Relaxed structures: ScIr6Si4

In ScIr6Si4, one Si atom in 12 (6-fold site) was replaced by As or Bi. All runs used one cell of 33 atoms, in which the atoms and the lattice relaxed.

ScIr6Si4 (P-6m2), relaxed in r2SCAN (VASP):
{"group": "P-6m2", "cell": {"a": 6.988, "c": 3.761}, "sites": [["Ir", "3j", 0.5334, 0.0668, 0], ["Ir", "3k", 0.1955, 0.391, 0.5], ["Sc", "1a", 0, 0, 0], ["Si", "1c", "1/3", "2/3", 0], ["Si", "3k", 0.3883, 0.1941, 0.5]]}

ScIr6Si4 (P-6m2), relaxed in PBEsol (VASP):
{"group": "P-6m2", "cell": {"a": 6.962, "c": 3.752}, "sites": [["Ir", "3j", 0.5334, 0.0669, 0], ["Ir", "3k", 0.1958, 0.3917, 0.5], ["Sc", "1a", 0, 0, 0], ["Si", "1c", "1/3", "2/3", 0], ["Si", "3k", 0.389, 0.1945, 0.5]]}

As substituting for Si (6-fold site) in ScIr6Si4 (P-6m2), 1 in 12, relaxed in r2SCAN (VASP):
33
Lattice="7.0104 -0.0081 3.7658 -3.5122 6.0671 3.7658 -3.4982 -6.0591 3.7658" pbc="T T T"
Ir 1.389 -3.209 3.748
Ir -1.398 -3.223 3.78
Si -3.5 -2.007 3.767
Sc -0.017 0.01 3.766
Ir -3.504 0.41 3.766
Ir 3.474 0.402 3.783
Ir -2.107 2.83 3.765
Si -0.012 4.034 3.765
Sc -3.451 6.021 3.813
As 1.525 -4.92 5.649
Ir -3.514 -3.683 5.639
Si -0.016 -2.328 5.644
Ir -4.957 -1.177 5.649
Ir 2.049 -1.18 5.645
Ir 4.959 -1.193 5.641
Si -4.964 1.186 5.647
Si 2.046 1.182 5.645
Si 4.968 1.168 5.646
Ir 1.436 4.834 5.646
Si -1.49 -4.881 5.654
Ir 3.542 -3.668 5.651
Ir -2.066 -1.174 5.659
Si -2.04 1.181 5.651
Ir 0.001 2.37 5.656
Si -3.513 3.704 5.653
Si 3.502 3.698 5.65
Ir -1.465 4.883 5.652
Ir -1.406 -3.237 7.517
Ir 1.384 -3.19 7.548
Sc 0.07 -0.03 7.485
Ir -3.556 0.405 7.515
Ir 2.112 2.82 7.532
Si 0 4.04 7.532

As substituting for Si (6-fold site) in ScIr6Si4 (P-6m2), 1 in 12, relaxed in PBEsol (VASP):
33
Lattice="6.9828 -0.0076 3.7576 -3.498 6.0435 3.7576 -3.485 -6.0363 3.758" pbc="T T T"
Ir 1.384 -3.198 3.74
Ir -1.393 -3.211 3.771
Si -3.486 -2 3.759
Sc -0.016 0.009 3.758
Ir -3.49 0.408 3.758
Ir 3.461 0.4 3.775
Ir -2.099 2.818 3.757
Si -0.011 4.018 3.757
Sc -3.438 6 3.8
Si -1.479 -4.861 5.641
As 1.505 -4.893 5.637
Ir -3.5 -3.665 5.627
Ir 3.526 -3.65 5.639
Si -0.015 -2.325 5.632
Ir -4.934 -1.176 5.637
Ir -2.061 -1.173 5.646
Ir 2.046 -1.179 5.633
Ir 4.935 -1.19 5.63
Si -4.941 1.182 5.634
Si -2.037 1.178 5.639
Si 2.04 1.179 5.634
Si 4.944 1.167 5.634
Ir 0 2.365 5.643
Si -3.499 3.688 5.639
Si 3.488 3.68 5.639
Ir 1.426 4.814 5.634
Ir -1.454 4.861 5.64
Ir -1.4 -3.225 7.503
Ir 1.38 -3.18 7.531
Sc 0.068 -0.031 7.473
Ir -3.539 0.402 7.5
Ir 2.103 2.81 7.515
Si 0 4.024 7.515

Bi substituting for Si (6-fold site) in ScIr6Si4 (P-6m2), 1 in 12, relaxed in r2SCAN (VASP):
33
Lattice="7.0588 0.0204 3.787 -3.5117 6.1233 3.787 -3.546 -6.1419 3.785" pbc="T T T"
Ir 1.366 -3.158 3.71
Ir 2.08 2.833 3.749
Ir -1.413 -3.217 3.823
Si -3.535 -2.023 3.797
Sc -0.015 0.009 3.786
Ir -3.503 0.398 3.792
Ir -2.095 2.836 3.781
Si -0.015 4.074 3.775
Ir 3.419 0.397 3.862
Sc -3.348 6.037 3.921
Ir -3.56 -3.723 5.648
Bi 1.566 -4.998 5.679
Si -1.53 -4.934 5.682
Ir 3.665 -3.558 5.687
Si -0.038 -2.349 5.676
Ir -5.014 -1.199 5.679
Ir -2.101 -1.196 5.709
Ir 2.041 -1.181 5.698
Ir 5.023 -1.151 5.657
Si -4.993 1.184 5.659
Si -2.056 1.175 5.694
Si 2.065 1.205 5.687
Si 5.014 1.214 5.666
Ir -0.003 2.35 5.703
Si -3.522 3.734 5.673
Si 3.537 3.754 5.7
Ir 1.403 4.729 5.672
Ir -1.468 4.948 5.661
Sc 0.158 -0.097 7.438
Ir -3.662 0.399 7.496
Ir 1.337 -3.148 7.648
Ir 2.173 2.842 7.573
Si 0.018 4.086 7.573

Bi substituting for Si (6-fold site) in ScIr6Si4 (P-6m2), 1 in 12, relaxed in PBEsol (VASP):
33
Lattice="7.0304 0.0201 3.7781 -3.4978 6.0986 3.7781 -3.5312 -6.1163 3.7757" pbc="T T T"
Ir 1.36 -3.145 3.704
Ir 2.072 2.824 3.743
Ir -1.408 -3.205 3.812
Si -3.52 -2.013 3.788
Sc -0.014 0.009 3.777
Ir -3.489 0.397 3.781
Ir -2.087 2.824 3.773
Si -0.016 4.056 3.767
Ir 3.404 0.396 3.851
Sc -3.33 6.011 3.905
Ir -3.544 -3.703 5.635
Ir 4.996 -1.147 5.643
Si -4.969 1.183 5.644
Si 4.988 1.214 5.649
Ir -1.459 4.923 5.649
Bi 1.558 -4.976 5.665
Si -1.518 -4.913 5.667
Ir 3.649 -3.541 5.674
Si -0.035 -2.344 5.664
Ir -4.989 -1.196 5.665
Ir -2.096 -1.194 5.696
Ir 2.038 -1.177 5.684
Si -2.054 1.173 5.683
Si 2.059 1.204 5.676
Ir -0.006 2.347 5.69
Si -3.51 3.715 5.657
Si 3.523 3.733 5.688
Ir 1.394 4.71 5.659
Sc 0.16 -0.1 7.428
Ir -3.647 0.396 7.482
Ir 1.334 -3.134 7.627
Ir 2.161 2.832 7.555
Si 0.016 4.071 7.555
